Relaxed structures from a DFT study of Al at the Σ27 (115)[1-10] symmetric tilt grain boundary in fcc Cu

They can include metastable forms and reference structures, such as a clean host or a free molecule. Learned potentials proposed many of the starting structures, and made any amorphous part.

A slab (AlCu215), relaxed in r2SCAN with the first 30 atoms held:
216
Lattice="7.5851 0 0 0 13.1378 0 0 0 37.52" pbc="T T F"
Cu 1.266 6.223 17.369
Cu 3.794 6.223 17.369
Cu 6.323 6.223 17.369
Cu 1.266 12.188 17.697
Cu 3.794 12.188 17.697
Cu 6.323 12.188 17.697
Cu 0.002 4.132 17.846
Cu 2.53 4.132 17.846
Cu 5.058 4.132 17.846
Cu 1.266 9.626 17.923
Cu 3.794 9.626 17.923
Cu 6.323 9.626 17.923
Cu 0.002 1.092 18.563
Cu 2.53 1.092 18.563
Cu 5.058 1.092 18.563
Cu 0.002 7.661 18.952
Cu 2.53 7.661 18.952
Cu 5.058 7.661 18.952
Cu 1.266 3.057 19.593
Cu 3.794 3.057 19.593
Cu 6.323 3.057 19.593
Cu 0.002 10.701 19.669
Cu 2.53 10.701 19.669
Cu 5.058 10.701 19.669
Cu 1.266 5.619 19.819
Cu 3.794 5.619 19.819
Cu 6.323 5.619 19.819
Cu 1.266 12.792 20.146
Cu 3.794 12.792 20.146
Cu 6.323 12.792 20.146
Cu 2.51 5.338 6.495
Cu 5.039 5.338 6.495
Cu 7.567 5.338 6.495
Cu 1.25 9.746 7.046
Cu 3.778 9.746 7.046
Cu 6.307 9.746 7.046
Cu 2.513 2.809 7.161
Cu 5.042 2.809 7.161
Cu 7.57 2.809 7.161
Cu 1.254 0.561 7.466
Cu 3.782 0.561 7.466
Cu 6.311 0.561 7.466
Cu 1.248 7.221 7.537
Cu 3.776 7.221 7.537
Cu 6.305 7.221 7.537
Cu 2.514 11.553 8.201
Cu 5.042 11.553 8.202
Cu 7.57 11.553 8.201
Cu 1.247 4.646 8.419
Cu 3.776 4.646 8.419
Cu 6.304 4.646 8.419
Cu 2.515 8.924 8.934
Cu 5.043 8.924 8.934
Cu 7.572 8.924 8.934
Cu 1.247 2.263 9.215
Cu 3.776 2.263 9.215
Cu 6.304 2.263 9.215
Cu 2.514 6.476 9.624
Cu 5.042 6.477 9.624
Cu 7.571 6.476 9.624
Cu 1.249 13.015 9.818
Cu 3.778 13.015 9.818
Cu 6.306 13.015 9.818
Cu 1.255 10.635 10.334
Cu 3.783 10.635 10.334
Cu 6.312 10.635 10.334
Cu 2.514 4.003 10.492
Cu 5.043 4.003 10.491
Cu 7.571 4.003 10.491
Cu 1.254 8.226 10.974
Cu 3.783 8.226 10.974
Cu 6.311 8.226 10.974
Cu 2.516 1.519 11.254
Cu 5.044 1.519 11.254
Cu 7.573 1.519 11.254
Cu 1.256 5.777 11.68
Cu 3.785 5.777 11.68
Cu 6.313 5.777 11.68
Cu 2.521 12.276 11.888
Cu 5.049 12.276 11.888
Cu 7.577 12.276 11.888
Cu 2.525 9.916 12.443
Cu 5.053 9.916 12.443
Cu 7.582 9.916 12.443
Cu 1.258 3.223 12.522
Cu 3.786 3.223 12.522
Cu 6.314 3.223 12.522
Cu 2.526 7.497 12.996
Cu 5.054 7.497 12.996
Cu 7.583 7.497 12.996
Cu 1.256 0.79 13.369
Cu 3.785 0.79 13.369
Cu 6.313 0.79 13.369
Cu 2.527 4.987 13.67
Cu 5.056 4.986 13.67
Cu 7.584 4.986 13.67
Cu 1.262 11.584 14.012
Cu 3.791 11.584 14.012
Cu 6.319 11.584 14.012
Cu 1.266 9.149 14.482
Cu 3.794 9.149 14.482
Cu 6.323 9.149 14.482
Cu 2.525 2.527 14.6
Cu 5.054 2.527 14.6
Cu 7.582 2.528 14.6
Cu 1.268 6.679 14.953
Cu 3.796 6.679 14.953
Cu 6.325 6.679 14.953
Cu 2.523 0.131 15.628
Cu 5.052 0.131 15.628
Cu 7.58 0.131 15.627
Cu 1.264 4.365 15.723
Cu 3.793 4.364 15.723
Cu 6.321 4.365 15.723
Cu 0.001 10.746 16.03
Cu 2.529 10.746 16.03
Cu 5.057 10.746 16.03
Cu 0.005 8.187 16.425
Cu 2.534 8.187 16.424
Cu 5.062 8.187 16.425
Cu 1.262 2.101 16.737
Cu 3.791 2.101 16.736
Cu 6.319 2.101 16.737
Cu 1.262 8.668 20.778
Cu 3.791 8.668 20.779
Cu 6.319 8.668 20.778
Cu 0.007 1.617 21.09
Cu 2.535 1.618 21.091
Cu 5.063 1.618 21.091
Cu 0.001 4.177 21.487
Cu 2.529 4.177 21.485
Cu 5.058 4.176 21.485
Cu 1.265 10.931 21.791
Cu 3.794 10.931 21.791
Cu 6.322 10.931 21.79
Cu 2.522 6.699 21.89
Cu 5.051 6.699 21.89
Cu 7.58 6.698 21.891
Cu 1.269 0.108 22.562
Cu 3.798 0.108 22.562
Cu 6.326 0.108 22.561
Cu 2.525 9.094 22.916
Cu 5.054 9.093 22.916
Cu 7.582 9.093 22.916
Cu 1.267 2.579 23.033
Cu 3.796 2.581 23.036
Cu 6.324 2.58 23.032
Cu 1.263 5.014 23.506
Cu 3.79 5.013 23.502
Cu 6.318 5.014 23.506
Cu 0 11.551 23.842
Cu 2.529 11.551 23.842
Cu 5.057 11.551 23.842
Cu 3.785 7.356 24.149
Cu 1.257 7.357 24.15
Cu 6.312 7.358 24.151
Cu 0 0.928 24.517
Cu 2.528 0.93 24.516
Cu 5.056 0.929 24.517
Cu 1.259 9.789 24.994
Cu 3.788 9.79 24.993
Cu 6.316 9.79 24.994
Cu 2.525 3.349 25.077
Cu 5.056 3.348 25.077
Cu 7.583 3.347 25.072
Cu 2.523 5.706 25.631
Cu 5.046 5.706 25.631
Cu 7.577 5.707 25.63
Cu 1.26 12.345 25.827
Cu 3.787 12.346 25.828
Cu 6.315 12.345 25.827
Cu 2.52 8.087 26.266
Cu 5.045 8.087 26.266
Cu 7.574 8.086 26.267
Cu 1.257 1.657 26.54
Cu 3.785 1.659 26.537
Cu 6.313 1.656 26.54
Cu 2.519 10.574 27.023
Cu 5.045 10.574 27.024
Cu 7.574 10.575 27.022
Cu 1.252 4.062 27.192
Cu 3.784 4.064 27.192
Cu 6.316 4.061 27.193
Cu 1.254 6.443 27.704
Cu 3.777 6.442 27.71
Cu 6.301 6.443 27.705
Cu 2.517 13.042 27.882
Cu 5.043 13.043 27.882
Cu 7.573 13.035 27.879
Cu 1.253 8.839 28.298
Cu 3.78 8.831 28.305
Cu 6.308 8.838 28.299
Cu 2.52 2.341 28.585
Cu 5.042 2.342 28.584
Cu 7.573 2.328 28.589
Cu 1.25 11.216 29.098
Cu 3.778 11.219 29.097
Cu 6.306 11.215 29.099
Cu 2.523 4.974 29.346
Cu 5.041 4.973 29.345
Al 7.575 4.981 29.428
Cu 1.251 0.614 29.972
Cu 3.779 0.634 29.983
Cu 6.307 0.614 29.973
Cu 3.789 7.138 30.06
Cu 1.272 7.152 30.063
Cu 6.306 7.154 30.065
Cu 2.519 9.386 30.36
Cu 5.043 9.385 30.359
Cu 7.574 9.381 30.356
Cu 1.26 3.112 30.502
Cu 6.299 3.114 30.501
Cu 3.78 3.15 30.483
Cu 2.515 11.891 31.033
Cu 5.039 11.889 31.033
Cu 7.57 11.883 31.036

A slab (AlCu215), relaxed in r2SCAN with the first 30 atoms held:
216
Lattice="7.5851 0 0 0 13.1378 0 0 0 37.52" pbc="T T F"
Cu 1.266 6.223 17.369
Cu 3.794 6.223 17.369
Cu 6.323 6.223 17.369
Cu 1.266 12.188 17.697
Cu 3.794 12.188 17.697
Cu 6.323 12.188 17.697
Cu 0.002 4.132 17.846
Cu 2.53 4.132 17.846
Cu 5.058 4.132 17.846
Cu 1.266 9.626 17.923
Cu 3.794 9.626 17.923
Cu 6.323 9.626 17.923
Cu 0.002 1.092 18.563
Cu 2.53 1.092 18.563
Cu 5.058 1.092 18.563
Cu 0.002 7.661 18.952
Cu 2.53 7.661 18.952
Cu 5.058 7.661 18.952
Cu 1.266 3.057 19.593
Cu 3.794 3.057 19.593
Cu 6.323 3.057 19.593
Cu 0.002 10.701 19.669
Cu 2.53 10.701 19.669
Cu 5.058 10.701 19.669
Cu 1.266 5.619 19.819
Cu 3.794 5.619 19.819
Cu 6.323 5.619 19.819
Cu 1.266 12.792 20.146
Cu 3.794 12.792 20.146
Cu 6.323 12.792 20.146
Cu 2.511 5.335 6.495
Cu 5.04 5.335 6.495
Cu 7.568 5.335 6.495
Cu 1.251 9.743 7.046
Cu 3.779 9.744 7.046
Cu 6.308 9.744 7.046
Cu 2.514 2.806 7.161
Cu 5.043 2.806 7.161
Cu 7.571 2.806 7.161
Cu 1.255 0.558 7.466
Cu 3.783 0.558 7.466
Cu 6.312 0.558 7.466
Cu 1.249 7.218 7.537
Cu 3.777 7.219 7.537
Cu 6.306 7.219 7.537
Cu 2.514 11.55 8.201
Cu 5.043 11.55 8.201
Cu 7.571 11.55 8.201
Cu 1.248 4.643 8.419
Cu 3.777 4.642 8.418
Cu 6.305 4.643 8.419
Cu 2.516 8.921 8.934
Cu 5.044 8.921 8.934
Cu 7.573 8.922 8.934
Cu 1.248 2.261 9.215
Cu 3.776 2.261 9.215
Cu 6.305 2.261 9.215
Cu 2.515 6.474 9.624
Cu 5.043 6.474 9.624
Cu 7.571 6.474 9.624
Cu 1.251 13.012 9.818
Cu 3.779 13.012 9.818
Cu 6.307 13.012 9.818
Cu 1.256 10.633 10.334
Cu 3.784 10.633 10.334
Cu 6.313 10.633 10.333
Cu 2.515 4 10.491
Cu 5.043 4 10.491
Cu 7.572 4 10.491
Cu 1.255 8.223 10.973
Cu 3.783 8.223 10.973
Cu 6.312 8.224 10.973
Cu 2.517 1.517 11.254
Cu 5.046 1.516 11.254
Cu 7.574 1.517 11.254
Cu 1.257 5.775 11.68
Cu 3.785 5.774 11.68
Cu 6.314 5.774 11.68
Cu 2.521 12.274 11.888
Cu 5.05 12.274 11.887
Cu 7.578 12.274 11.888
Cu 2.526 9.914 12.442
Cu 5.054 9.914 12.442
Cu 7.582 9.914 12.442
Cu 1.258 3.222 12.522
Cu 3.787 3.222 12.522
Cu 6.315 3.222 12.522
Cu 2.526 7.495 12.996
Cu 5.055 7.495 12.996
Cu 7.583 7.495 12.996
Cu 1.257 0.788 13.368
Cu 3.786 0.788 13.369
Cu 6.314 0.788 13.369
Cu 0 4.985 13.67
Cu 2.528 4.985 13.67
Cu 5.056 4.985 13.67
Cu 1.263 11.582 14.012
Cu 3.792 11.582 14.012
Cu 6.32 11.582 14.012
Cu 1.266 9.148 14.482
Cu 3.795 9.148 14.482
Cu 6.323 9.148 14.482
Cu 2.526 2.526 14.599
Cu 5.055 2.526 14.6
Cu 7.583 2.526 14.599
Cu 1.268 6.678 14.953
Cu 3.796 6.678 14.953
Cu 6.325 6.678 14.953
Cu 2.524 0.13 15.626
Cu 5.052 0.129 15.627
Cu 7.581 0.13 15.626
Cu 1.265 4.363 15.723
Cu 3.793 4.364 15.723
Cu 6.322 4.364 15.723
Cu 0.001 10.745 16.03
Cu 2.529 10.745 16.03
Cu 5.058 10.745 16.031
Cu 0.006 8.187 16.425
Cu 2.534 8.187 16.424
Cu 5.062 8.187 16.425
Cu 1.263 2.1 16.736
Cu 3.791 2.1 16.737
Cu 6.32 2.1 16.737
Cu 1.263 8.668 20.779
Cu 3.791 8.67 20.778
Cu 6.32 8.669 20.778
Cu 0.006 1.617 21.09
Cu 2.535 1.618 21.09
Cu 5.063 1.617 21.091
Cu 0.001 4.176 21.485
Cu 2.529 4.176 21.485
Cu 5.057 4.175 21.486
Cu 1.266 10.933 21.791
Cu 3.795 10.933 21.791
Cu 6.322 10.933 21.79
Cu 2.523 6.698 21.89
Cu 5.051 6.698 21.889
Cu 7.579 6.698 21.888
Cu 1.269 0.11 22.563
Cu 3.796 0.109 22.563
Cu 6.327 0.109 22.563
Cu 2.526 9.096 22.915
Cu 5.054 9.096 22.915
Cu 7.583 9.097 22.915
Cu 1.267 2.578 23.034
Cu 3.794 2.577 23.035
Cu 6.324 2.578 23.035
Cu 1.261 5.013 23.502
Cu 3.789 5.011 23.503
Cu 6.318 5.011 23.503
Cu 0 11.555 23.843
Cu 2.53 11.554 23.843
Cu 5.057 11.555 23.845
Cu 1.256 7.358 24.144
Cu 3.784 7.356 24.143
Cu 6.313 7.356 24.143
Cu 0 0.927 24.523
Cu 2.527 0.926 24.523
Cu 5.056 0.925 24.518
Cu 1.26 9.793 24.993
Cu 3.788 9.794 24.991
Cu 6.317 9.793 24.991
Cu -0.001 3.345 25.073
Cu 2.526 3.344 25.074
Cu 5.055 3.343 25.073
Cu 2.52 5.706 25.625
Cu 5.048 5.707 25.621
Cu 7.577 5.706 25.625
Cu 1.259 12.342 25.833
Cu 3.787 12.345 25.838
Cu 6.317 12.345 25.838
Cu 2.519 8.088 26.257
Cu 5.046 8.091 26.256
Cu 7.573 8.088 26.257
Cu 1.256 1.655 26.547
Cu 3.786 1.653 26.541
Cu 6.312 1.653 26.542
Cu 2.518 10.569 27.025
Cu 5.045 10.57 27.023
Cu 7.573 10.569 27.025
Cu 1.256 4.065 27.183
Cu 3.786 4.065 27.177
Cu 6.311 4.065 27.178
Cu 1.249 6.446 27.687
Cu 3.782 6.446 27.689
Cu 6.301 6.446 27.69
Cu 2.51 13.04 27.903
Cu 5.044 13.042 27.897
Cu 7.578 13.041 27.903
Cu 1.251 8.82 28.297
Cu 3.781 8.828 28.298
Cu 6.306 8.828 28.299
Cu 2.522 2.357 28.584
Cu 5.044 2.352 28.58
Cu 7.568 2.357 28.585
Cu 1.249 11.188 29.101
Cu 3.78 11.204 29.102
Cu 6.303 11.205 29.102
Cu 2.521 4.991 29.299
Cu 5.043 4.972 29.31
Cu 7.564 4.991 29.299
Cu 3.788 0.642 29.998
Cu 6.297 0.642 29.997
Cu 1.259 7.115 30.047
Cu 3.79 7.121 30.046
Cu 6.313 7.121 30.047
Al 1.249 0.696 30.105
Cu 2.516 9.359 30.354
Cu 5.045 9.366 30.358
Cu 7.573 9.358 30.354
Cu 1.251 3.234 30.472
Cu 3.777 3.171 30.476
Cu 6.31 3.172 30.476
Cu 2.513 11.883 31.041
Cu 5.04 11.886 31.034
Cu 7.568 11.882 31.041

A slab (AlCu215), relaxed in r2SCAN with the first 30 atoms held:
216
Lattice="7.5851 0 0 0 13.1378 0 0 0 37.52" pbc="T T F"
Cu 1.266 6.223 17.369
Cu 3.794 6.223 17.369
Cu 6.323 6.223 17.369
Cu 1.266 12.188 17.697
Cu 3.794 12.188 17.697
Cu 6.323 12.188 17.697
Cu 0.002 4.132 17.846
Cu 2.53 4.132 17.846
Cu 5.058 4.132 17.846
Cu 1.266 9.626 17.923
Cu 3.794 9.626 17.923
Cu 6.323 9.626 17.923
Cu 0.002 1.092 18.563
Cu 2.53 1.092 18.563
Cu 5.058 1.092 18.563
Cu 0.002 7.661 18.952
Cu 2.53 7.661 18.952
Cu 5.058 7.661 18.952
Cu 1.266 3.057 19.593
Cu 3.794 3.057 19.593
Cu 6.323 3.057 19.593
Cu 0.002 10.701 19.669
Cu 2.53 10.701 19.669
Cu 5.058 10.701 19.669
Cu 1.266 5.619 19.819
Cu 3.794 5.619 19.819
Cu 6.323 5.619 19.819
Cu 1.266 12.792 20.146
Cu 3.794 12.792 20.146
Cu 6.323 12.792 20.146
Cu 2.511 5.334 6.492
Cu 5.04 5.334 6.492
Cu 7.568 5.334 6.492
Cu 1.251 9.743 7.043
Cu 3.78 9.743 7.043
Cu 6.308 9.743 7.043
Cu 2.514 2.806 7.158
Cu 5.042 2.806 7.158
Cu 7.571 2.806 7.158
Cu 1.255 0.558 7.463
Cu 3.783 0.558 7.463
Cu 6.312 0.558 7.463
Cu 1.249 7.218 7.535
Cu 3.778 7.218 7.535
Cu 6.306 7.218 7.535
Cu 2.515 11.55 8.198
Cu 5.043 11.55 8.198
Cu 7.571 11.55 8.198
Cu 1.248 4.643 8.417
Cu 3.777 4.643 8.417
Cu 6.305 4.643 8.417
Cu 2.516 8.921 8.931
Cu 5.044 8.921 8.931
Cu 7.573 8.921 8.931
Cu 1.248 2.261 9.213
Cu 3.776 2.261 9.213
Cu 6.305 2.261 9.213
Cu 2.515 6.474 9.622
Cu 5.043 6.474 9.622
Cu 7.572 6.474 9.623
Cu 1.251 13.012 9.815
Cu 3.779 13.012 9.815
Cu 6.307 13.012 9.815
Cu 1.256 10.633 10.331
Cu 3.784 10.633 10.331
Cu 6.313 10.633 10.331
Cu 2.515 4 10.49
Cu 5.043 4 10.49
Cu 7.572 4 10.49
Cu 1.255 8.224 10.971
Cu 3.784 8.224 10.972
Cu 6.312 8.224 10.971
Cu 2.517 1.516 11.253
Cu 5.045 1.516 11.253
Cu 7.574 1.516 11.253
Cu 1.257 5.774 11.679
Cu 3.786 5.774 11.679
Cu 6.314 5.774 11.679
Cu 2.521 12.274 11.886
Cu 5.05 12.274 11.886
Cu 7.578 12.274 11.886
Cu 2.526 9.914 12.441
Cu 5.054 9.914 12.441
Cu 7.583 9.914 12.441
Cu 1.259 3.221 12.521
Cu 3.787 3.221 12.521
Cu 6.315 3.221 12.521
Cu 2.526 7.495 12.995
Cu 5.055 7.495 12.995
Cu 7.583 7.495 12.995
Cu 1.257 0.788 13.367
Cu 3.786 0.788 13.367
Cu 6.314 0.788 13.367
Cu 0 4.985 13.669
Cu 2.528 4.985 13.669
Cu 5.056 4.985 13.669
Cu 1.263 11.582 14.01
Cu 3.791 11.582 14.011
Cu 6.32 11.582 14.01
Cu 1.266 9.148 14.481
Cu 3.795 9.148 14.481
Cu 6.323 9.148 14.481
Cu 2.526 2.526 14.599
Cu 5.055 2.526 14.599
Cu 7.583 2.526 14.599
Cu 1.268 6.678 14.952
Cu 3.797 6.678 14.953
Cu 6.325 6.678 14.953
Cu 2.524 0.129 15.626
Cu 5.052 0.13 15.626
Cu 7.581 0.13 15.626
Cu 1.265 4.364 15.723
Cu 3.793 4.364 15.723
Cu 6.322 4.364 15.723
Cu 0.001 10.745 16.029
Cu 2.529 10.745 16.03
Cu 5.058 10.745 16.03
Cu 0.006 8.187 16.424
Cu 2.534 8.187 16.424
Cu 5.063 8.187 16.424
Cu 1.263 2.1 16.736
Cu 3.791 2.1 16.736
Cu 6.319 2.1 16.736
Cu 1.263 8.667 20.78
Cu 3.791 8.667 20.78
Cu 6.319 8.667 20.779
Cu 0.006 1.617 21.091
Cu 2.534 1.617 21.092
Cu 5.064 1.617 21.091
Cu 0.001 4.177 21.486
Cu 2.529 4.177 21.487
Cu 5.058 4.177 21.486
Cu 1.266 10.93 21.789
Cu 3.794 10.93 21.788
Cu 6.322 10.931 21.789
Cu 2.523 6.699 21.892
Cu 5.052 6.699 21.892
Cu 7.58 6.698 21.892
Cu 1.268 0.106 22.564
Cu 3.798 0.107 22.562
Cu 6.326 0.107 22.564
Cu 2.526 9.095 22.919
Cu 5.055 9.094 22.919
Cu 7.583 9.094 22.918
Cu 1.266 2.579 23.035
Cu 3.795 2.58 23.033
Cu 6.324 2.58 23.035
Cu 1.261 5.015 23.506
Cu 3.79 5.015 23.505
Cu 6.318 5.015 23.506
Cu 0 11.547 23.841
Cu 2.531 11.549 23.84
Cu 5.056 11.549 23.84
Cu 1.257 7.359 24.152
Cu 3.785 7.358 24.154
Cu 6.314 7.359 24.152
Cu 2.529 0.926 24.517
Cu 5.054 0.927 24.518
Cu 7.584 0.928 24.519
Cu 1.26 9.792 25.001
Cu 3.788 9.792 25
Cu 6.316 9.791 25.001
Cu 2.526 3.344 25.073
Cu 5.053 3.346 25.073
Cu 7.583 3.348 25.075
Cu 2.519 5.705 25.631
Cu 5.048 5.705 25.631
Cu 7.576 5.706 25.631
Cu 1.265 12.338 25.826
Cu 3.788 12.341 25.832
Cu 6.311 12.337 25.827
Cu 2.518 8.087 26.271
Cu 5.046 8.087 26.27
Cu 7.574 8.085 26.27
Cu 3.786 1.65 26.544
Cu 1.263 1.66 26.543
Cu 6.309 1.658 26.544
Cu 2.523 10.565 27.037
Cu 5.042 10.564 27.038
Cu 7.575 10.558 27.038
Cu 1.257 4.062 27.185
Cu 3.785 4.058 27.183
Cu 6.312 4.061 27.185
Cu 1.25 6.439 27.702
Cu 3.778 6.44 27.701
Cu 6.306 6.438 27.702
Cu 2.528 13.032 27.901
Cu 5.039 13.033 27.901
Al 7.576 13.037 27.921
Cu 1.253 8.817 28.315
Cu 3.78 8.824 28.316
Cu 6.308 8.817 28.316
Cu 2.523 2.347 28.593
Cu 5.042 2.348 28.593
Cu 7.576 2.362 28.599
Cu 1.262 11.187 29.127
Cu 3.781 11.201 29.124
Cu 6.299 11.187 29.127
Cu 2.517 4.97 29.315
Cu 5.042 4.97 29.316
Cu 7.572 4.979 29.317
Cu 3.781 0.634 29.997
Cu 1.263 0.659 30.021
Cu 6.301 0.66 30.02
Cu 1.259 7.11 30.062
Cu 3.786 7.109 30.057
Cu 6.313 7.109 30.062
Cu 2.52 9.354 30.376
Cu 5.044 9.354 30.376
Cu 7.574 9.351 30.372
Cu 1.255 3.182 30.486
Cu 3.781 3.163 30.485
Cu 6.307 3.182 30.486
Cu 7.572 11.904 31.035
Cu 2.52 11.894 31.052
Cu 5.04 11.893 31.052

A slab (AlCu215), relaxed in r2SCAN with the first 30 atoms held:
216
Lattice="7.5851 0 0 0 13.1378 0 0 0 37.52" pbc="T T F"
Cu 1.266 6.223 17.369
Cu 3.794 6.223 17.369
Cu 6.323 6.223 17.369
Cu 1.266 12.188 17.697
Cu 3.794 12.188 17.697
Cu 6.323 12.188 17.697
Cu 0.002 4.132 17.846
Cu 2.53 4.132 17.846
Cu 5.058 4.132 17.846
Cu 1.266 9.626 17.923
Cu 3.794 9.626 17.923
Cu 6.323 9.626 17.923
Cu 0.002 1.092 18.563
Cu 2.53 1.092 18.563
Cu 5.058 1.092 18.563
Cu 0.002 7.661 18.952
Cu 2.53 7.661 18.952
Cu 5.058 7.661 18.952
Cu 1.266 3.057 19.593
Cu 3.794 3.057 19.593
Cu 6.323 3.057 19.593
Cu 0.002 10.701 19.669
Cu 2.53 10.701 19.669
Cu 5.058 10.701 19.669
Cu 1.266 5.619 19.819
Cu 3.794 5.619 19.819
Cu 6.323 5.619 19.819
Cu 1.266 12.792 20.146
Cu 3.794 12.792 20.146
Cu 6.323 12.792 20.146
Cu 2.512 5.334 6.494
Cu 5.04 5.334 6.494
Cu 7.569 5.334 6.494
Cu 1.251 9.742 7.047
Cu 3.78 9.742 7.047
Cu 6.308 9.742 7.047
Cu 2.514 2.805 7.16
Cu 5.043 2.805 7.16
Cu 7.571 2.805 7.161
Cu 1.255 0.558 7.466
Cu 3.784 0.557 7.465
Cu 6.312 0.557 7.466
Cu 1.25 7.217 7.538
Cu 3.778 7.217 7.537
Cu 6.306 7.217 7.538
Cu 2.514 11.55 8.201
Cu 5.043 11.55 8.201
Cu 7.571 11.55 8.201
Cu 1.248 4.642 8.418
Cu 3.777 4.642 8.418
Cu 6.305 4.642 8.418
Cu 2.516 8.92 8.934
Cu 5.044 8.92 8.934
Cu 7.573 8.92 8.934
Cu 1.248 2.26 9.215
Cu 3.776 2.26 9.215
Cu 6.305 2.26 9.215
Cu 2.515 6.472 9.624
Cu 5.044 6.473 9.624
Cu 7.572 6.473 9.625
Cu 1.25 13.012 9.818
Cu 3.779 13.012 9.817
Cu 6.307 13.012 9.818
Cu 1.256 10.632 10.333
Cu 3.784 10.632 10.334
Cu 6.313 10.632 10.333
Cu 2.515 3.999 10.491
Cu 5.044 3.999 10.49
Cu 7.572 3.999 10.491
Cu 1.256 8.223 10.974
Cu 3.784 8.223 10.974
Cu 6.312 8.223 10.974
Cu 2.517 1.516 11.254
Cu 5.045 1.516 11.254
Cu 7.574 1.516 11.254
Cu 1.258 5.774 11.681
Cu 3.786 5.774 11.68
Cu 6.314 5.773 11.681
Cu 2.521 12.273 11.887
Cu 5.049 12.273 11.887
Cu 7.578 12.273 11.888
Cu 2.526 9.913 12.442
Cu 5.055 9.913 12.442
Cu 7.583 9.913 12.442
Cu 1.259 3.221 12.522
Cu 3.787 3.221 12.522
Cu 6.315 3.221 12.521
Cu 2.527 7.494 12.996
Cu 5.055 7.494 12.996
Cu 7.583 7.494 12.996
Cu 1.257 0.788 13.368
Cu 3.785 0.788 13.368
Cu 6.314 0.788 13.368
Cu 0 4.984 13.671
Cu 2.528 4.984 13.67
Cu 5.057 4.984 13.67
Cu 1.263 11.582 14.011
Cu 3.791 11.582 14.011
Cu 6.32 11.582 14.011
Cu 1.267 9.148 14.481
Cu 3.795 9.147 14.481
Cu 6.324 9.147 14.481
Cu 2.526 2.526 14.599
Cu 5.054 2.526 14.599
Cu 7.583 2.526 14.599
Cu 1.268 6.677 14.953
Cu 3.797 6.677 14.953
Cu 6.325 6.677 14.953
Cu 2.524 0.129 15.626
Cu 5.052 0.129 15.626
Cu 7.581 0.129 15.626
Cu 1.265 4.363 15.724
Cu 3.794 4.363 15.724
Cu 6.322 4.363 15.724
Cu 0.001 10.745 16.03
Cu 2.53 10.745 16.03
Cu 5.058 10.745 16.03
Cu 0.006 8.187 16.425
Cu 2.534 8.187 16.424
Cu 5.063 8.187 16.424
Cu 1.263 2.1 16.736
Cu 3.791 2.1 16.737
Cu 6.32 2.099 16.736
Cu 1.263 8.668 20.779
Cu 3.791 8.668 20.782
Cu 6.319 8.668 20.779
Cu 0.006 1.617 21.091
Cu 2.534 1.618 21.09
Cu 5.063 1.618 21.09
Cu 0.001 4.176 21.486
Cu 2.53 4.176 21.486
Cu 5.057 4.176 21.486
Cu 1.266 10.932 21.791
Cu 3.794 10.932 21.791
Cu 6.322 10.932 21.791
Cu 2.523 6.698 21.888
Cu 5.052 6.697 21.889
Cu 7.58 6.698 21.891
Cu 1.269 0.109 22.562
Cu 3.797 0.108 22.561
Cu 6.325 0.108 22.562
Cu 2.525 9.096 22.918
Cu 5.055 9.096 22.919
Cu 7.583 9.096 22.917
Cu 1.267 2.579 23.034
Cu 3.795 2.577 23.035
Cu 6.323 2.578 23.034
Cu 1.262 5.013 23.505
Cu 3.789 5.01 23.506
Cu 6.317 5.013 23.503
Cu 0 11.553 23.844
Cu 2.528 11.552 23.845
Cu 5.057 11.553 23.845
Cu 1.257 7.357 24.146
Cu 3.785 7.354 24.139
Cu 6.314 7.357 24.146
Cu 2.526 0.925 24.52
Cu 5.056 0.925 24.52
Cu 7.584 0.926 24.519
Cu 1.258 9.791 24.998
Cu 3.788 9.789 24.994
Cu 6.318 9.791 24.998
Cu 2.525 3.345 25.074
Cu 5.055 3.345 25.074
Cu 7.583 3.345 25.073
Cu 2.519 5.707 25.629
Cu 5.048 5.707 25.63
Cu 7.577 5.704 25.628
Cu 1.257 12.342 25.837
Cu 3.787 12.346 25.833
Cu 6.317 12.342 25.836
Cu 2.52 8.085 26.259
Cu 5.042 8.084 26.259
Cu 7.574 8.081 26.26
Cu 1.255 1.656 26.541
Cu 3.784 1.658 26.54
Cu 6.313 1.657 26.541
Cu 2.522 10.571 27.023
Cu 5.041 10.572 27.023
Cu 7.574 10.57 27.035
Cu 1.255 4.065 27.183
Cu 3.783 4.067 27.181
Cu 6.311 4.065 27.182
Cu 1.246 6.445 27.703
Cu 3.775 6.447 27.703
Cu 6.303 6.444 27.701
Cu 2.517 13.047 27.888
Cu 5.042 13.047 27.888
Cu 7.572 13.05 27.892
Cu 1.252 8.833 28.295
Cu 3.781 8.831 28.304
Cu 6.31 8.833 28.294
Cu 2.518 2.354 28.581
Cu 5.044 2.353 28.58
Cu 7.573 2.357 28.58
Cu 1.251 11.221 29.093
Cu 3.776 11.214 29.097
Cu 6.301 11.221 29.094
Cu 2.515 4.979 29.316
Cu 5.043 4.979 29.316
Cu 7.572 4.983 29.318
Cu 3.777 0.64 29.979
Cu 1.25 0.652 29.976
Cu 6.304 0.652 29.976
Cu 1.268 7.125 30.065
Cu 3.792 7.122 30.053
Cu 6.317 7.125 30.063
Cu 2.519 9.372 30.367
Cu 5.044 9.372 30.367
Cu 1.252 3.174 30.47
Cu 3.78 3.169 30.471
Cu 6.309 3.173 30.471
Al 7.573 9.368 30.472
Cu 2.51 11.893 31.029
Cu 5.042 11.894 31.029
Cu 7.569 11.909 31.031
